Relaxed point defects in KInGe4Se8S2 (I-4)

Each is one defect in a periodic cell, named by the atoms that it adds and removes. Nearby atoms may have rearranged, and its site needn't be the most stable one. Unless it was free, the lattice is the bulk crystal's, which may come from another functional.

In in place of one Se atom (Ge12In4K3S6Se23, charge +1), loosely relaxed in r2SCAN+rVV10:
48
Lattice="4.1833 4.1833 7.9747 -8.3667 8.3667 0 -12.55 -4.1833 7.9747" pbc="T T T"
Ge -10.035 7.488 1.238
Se -5.517 1.82 2.598
S -8.51 8.228 2.695
In -4.288 -0.118 3.814
Se -2.433 1.176 5.077
S -4.561 4.177 5.15
Se -6.205 7.396 5.157
Se -5.971 -1.383 5.295
Se -10.353 0.884 5.3
S -11.728 4.26 5.51
Ge -3.672 2.584 6.45
Ge -5.244 5.789 6.489
Ge -12.979 5.69 6.704
Ge -10.994 2.562 6.8
K -8.641 -1.323 7.34
Se -5.502 1.597 7.663
K -8.536 8.603 7.727
Se -1.852 3.276 7.791
Se -14.784 4.595 7.787
Se -5.072 9.947 7.816
Se 1.455 4.965 7.886
Se -18.327 3.357 8.03
Se -3.658 6.714 7.979
Se -11.893 -1.606 8.131
K -16.589 0.047 8.119
Se -7.008 5.211 8.099
Se -11.688 7.072 8.155
Se -12.5 1.629 8.439
In -9.291 3.619 8.432
Ge -5.963 3.326 9.184
Ge -2.838 4.88 9.219
Ge -19.456 4.932 9.405
Ge -13.717 3.374 9.513
Ge -10.821 5.401 9.634
Se -7.842 2.526 10.414
Se -7.43 10.495 10.448
S -4.349 3.899 10.569
Se -17.851 6.081 10.641
Se -15.371 2.196 10.692
S -12.523 4.626 10.896
Se -9.512 6.668 11.13
In -16.625 4.149 11.889
In -8.463 4.583 12.219
S -8.28 0.104 13.231
Se -10.35 3.194 13.336
Se -14.757 5.274 13.304
Ge -9.245 1.573 14.605
Ge -15.906 6.836 14.568

In in place of one Se atom (Ge12In4K3S6Se23, charge -1), loosely relaxed in r2SCAN+rVV10:
48
Lattice="4.1833 4.1833 7.9747 -8.3667 8.3667 0 -12.55 -4.1833 7.9747" pbc="T T T"
K -4.206 4.199 0.061
Ge -9.885 7.614 1.405
Se -5.244 1.961 2.747
S -8.288 8.421 2.733
Se -11.361 6.425 2.771
In -4.133 -0.002 4.072
S -12.847 4.195 5.209
Se -2.221 1.239 5.336
Se -10.682 1.142 5.417
S -4.188 4.282 5.394
Se -6.091 7.451 5.431
Se -6.054 -0.866 5.529
K -9.273 -2.222 5.562
Ge -3.412 2.665 6.734
Ge -13.287 5.775 6.679
Ge -5.036 5.849 6.724
Ge -11.832 2.813 6.808
Se -13.848 1.618 7.648
Se -11.38 6.602 7.768
In -8.887 2.575 7.852
Se -11.633 -1.437 8.03
Se -5.167 1.648 7.972
Se -18.211 3.444 8.043
Se -5.008 10.042 7.953
Se -1.611 3.305 8.144
Se 1.632 5.107 8.059
Se -6.844 5.177 8.12
Se -3.356 6.82 8.106
Se -15 5.316 8.265
K -8.511 8.394 8.299
Ge -10.564 4.667 9.083
Ge -14.087 3.318 9.239
Ge -5.797 3.438 9.388
Ge -2.621 5.012 9.437
Ge -19.272 5.125 9.386
S -12.317 3.884 10.426
Se -15.625 2.28 10.707
Se -7.444 2.414 10.68
Se -17.751 6.228 10.737
Se -9.705 6.298 10.73
S -4.245 4.235 10.776
In -16.652 4.24 11.988
In -8.471 4.527 12.024
Se -10.337 3.121 13.282
Se -14.691 5.352 13.322
S -8.21 0.155 13.353
Ge -9.147 1.721 14.678
Ge -15.826 6.875 14.668

In in place of one Se atom (Ge12In4K3S6Se23, charge +2, atomic moments summing to 0.6 μB), loosely relaxed in r2SCAN+rVV10:
48
Lattice="4.1833 4.1833 7.9747 -8.3667 8.3667 0 -12.55 -4.1833 7.9747" pbc="T T T"
K -4.181 4.117 0.254
Ge -10 7.453 1.249
Se -5.565 1.803 2.638
S -8.497 8.234 2.703
In -4.252 -0.122 3.777
Se -2.423 1.162 5.087
Se -6.206 7.321 5.104
S -4.545 4.129 5.158
Se -5.977 -1.282 5.32
Se -10.341 1.019 5.316
S -11.846 4.289 5.491
Ge -3.67 2.548 6.479
Ge -5.227 5.752 6.472
Ge -13.038 5.751 6.706
Ge -11.132 2.639 6.817
K -8.784 -1.399 7.174
K -8.276 8.835 7.43
Se -5.504 1.548 7.689
Se -1.881 3.232 7.86
Se -14.805 4.747 7.902
Se 1.444 4.864 7.852
Se -4.952 9.921 7.858
Se -18.289 3.421 8.004
Se -3.696 6.681 8.013
Se -11.535 7.067 8.038
Se -6.987 5.196 8.116
Se -11.951 -1.6 8.163
Se -12.588 1.634 8.401
In -9.254 3.681 8.398
Ge -5.965 3.286 9.203
Ge -2.878 4.847 9.262
Ge -19.448 4.949 9.414
Ge -13.762 3.38 9.511
Ge -10.854 5.504 9.668
Se -7.882 2.501 10.4
Se -7.416 10.462 10.44
S -4.392 3.876 10.623
Se -17.846 6.108 10.642
Se -15.366 2.211 10.728
S -12.441 4.545 10.897
Se -9.372 6.622 11.074
In -16.646 4.177 11.9
In -8.434 4.5 12.262
S -8.266 0.11 13.228
Se -14.733 5.242 13.305
Se -10.353 3.203 13.389
Ge -9.259 1.543 14.622
Ge -15.853 6.852 14.552

In in place of one Ge atom (Ge11In4K3S6Se24, charge -1), relaxed in r2SCAN+rVV10:
48
Lattice="4.1833 4.1833 7.9747 -8.3667 8.3667 0 -12.55 -4.1833 7.9747" pbc="T T T"
Ge -9.978 7.489 1.367
Se -5.324 1.947 2.622
S -8.599 8.224 2.894
In -4.208 -0.008 3.918
Se -2.261 1.135 5.191
S -4.224 4.184 5.221
Se -6.117 7.276 5.205
Se -6.148 -1.016 5.325
Se -10.622 1.142 5.254
S -12.538 4.224 5.28
Ge -11.737 2.644 6.635
Ge -3.439 2.596 6.574
Ge -13.362 5.806 6.623
Ge -5 5.773 6.574
K -8.299 8.42 7.683
Se -5.207 1.604 7.826
Se -3.222 6.743 7.814
Se -11.667 -1.473 7.908
Se -15.177 5.087 7.949
Se -11.629 6.842 7.883
K -16.583 -0.054 7.961
Se -13.396 1.603 7.983
Se -1.659 3.192 8.006
Se -9.922 3.32 7.994
Se 1.611 5.02 7.971
Se -6.779 5.148 8.003
Se -5.075 9.885 7.969
K -8.473 -0.087 8.101
Se -18.23 2.994 8.311
Ge -14.124 3.436 9.294
Ge -5.801 3.381 9.263
Ge -10.956 5.045 9.265
Ge -2.639 4.969 9.251
In -19.339 5.004 9.506
Se -7.525 10.573 10.473
Se -7.313 2.246 10.612
S -4.211 4.164 10.615
S -12.561 4.315 10.627
Se -9.406 6.145 10.598
Se -15.618 2.324 10.669
Se -17.698 6.356 10.869
In -8.408 4.174 11.977
In -16.677 4.328 11.995
Se -10.314 2.937 13.2
S -8.131 -0.047 13.41
Se -14.718 5.133 13.456
Ge -9.082 1.548 14.65
Ge -15.776 6.72 14.803

One K vacancy (Ge24In6K5S12Se48, charge -1), relaxed in r2SCAN+rVV10:
95
Lattice="4.1833 -12.55 -7.9747 4.1833 12.55 -7.9747 12.55 -4.1833 7.9747" pbc="T T T"
S 8.364 0.001 -13.263
In 12.547 -0.023 -11.941
Se 6.137 -7.294 -10.644
S 12.522 -4.152 -10.635
Se 10.587 -1.042 -10.618
Se 6.14 1.048 -10.608
Ge 5.007 -5.758 -9.309
Ge 13.356 -5.727 -9.3
Ge 11.706 -2.57 -9.278
Ge 5.023 2.58 -9.275
Se 5.148 -1.583 -8.109
Se 11.575 1.582 -8.101
Se 5.081 -9.95 -8.026
K 8.387 -8.341 -7.96
Se 11.656 -6.774 -8.013
Se 13.449 -1.553 -8.01
K 16.714 0.015 -7.966
Se 5.072 6.787 -8.011
K 8.362 8.344 -7.966
Se 6.807 -5.086 -7.942
Se 15.156 -5.056 -7.922
Se 18.305 -3.292 -7.938
Se 9.92 5.086 -7.942
Se 9.943 -3.212 -7.844
Se 6.784 3.223 -7.839
Ge 5.791 -3.343 -6.673
Ge 10.932 3.346 -6.668
Ge 5.758 -11.742 -6.64
Ge 10.974 -4.967 -6.645
Ge 19.337 -4.995 -6.637
Ge 14.12 -3.345 -6.631
Ge 5.752 4.979 -6.641
Se 7.302 -10.614 -5.321
Se 9.478 -6.131 -5.288
Se 17.797 -6.118 -5.31
S 4.205 -4.157 -5.318
S 12.567 -4.192 -5.278
Se 7.319 -2.22 -5.339
Se 15.649 -2.209 -5.299
Se 9.399 2.24 -5.326
S 4.153 4.205 -5.282
S 12.517 4.159 -5.313
Se 7.242 6.152 -5.283
In 8.342 -4.175 -4.009
In 16.732 -4.154 -3.963
In 8.389 4.205 -3.998
In 16.721 4.174 -4.001
Se 14.77 -13.633 -2.668
Se 10.314 -11.434 -2.683
S 16.712 -8.391 -2.691
S 8.379 -8.343 -2.692
Se 6.398 -5.256 -2.669
Se 14.775 -5.295 -2.686
Se 1.942 -3.101 -2.681
Se 10.307 -3.105 -2.669
S 8.366 0.013 -2.696
S 16.761 -0.02 -2.659
Se 6.426 3.133 -2.656
Se 14.777 3.08 -2.673
Se 10.326 5.308 -2.663
Ge 15.916 -15.159 -1.338
Ge 9.147 -9.939 -1.326
Ge 7.533 -6.789 -1.339
Ge 15.938 -6.792 -1.33
Ge 0.808 -1.578 -1.341
Ge 9.179 -1.564 -1.347
Ge 7.551 1.584 -1.341
Ge 15.926 1.56 -1.331
Se 7.477 -2.601 -0.052
Se 15.85 -10.98 -0.038
Se 10.959 -9.257 0.04
Se 14.126 -7.48 0.033
Se 9.246 -5.758 -0.043
K 12.555 -4.198 -0.019
Se 15.825 -2.62 -0.036
Se 2.604 -0.898 0.034
Se 10.972 -0.887 0.038
Se 5.76 0.902 0.044
Se 14.119 0.888 0.038
Se 9.256 2.616 -0.039
K 12.543 4.197 -0.014
Se 15.835 5.758 -0.044
Ge 15.175 -9.173 1.327
Ge 9.913 -7.56 1.332
Ge 6.791 -0.813 1.329
Ge 15.153 -0.822 1.334
Ge 9.939 0.819 1.332
Se 13.655 -10.322 2.67
Se 11.441 -6.418 2.671
Se 5.275 -1.961 2.664
Se 13.612 -1.952 2.664
S 8.366 0.002 2.684
Se 11.456 1.962 2.676
In 12.544 0.004 3.989
S 12.544 -4.185 5.282
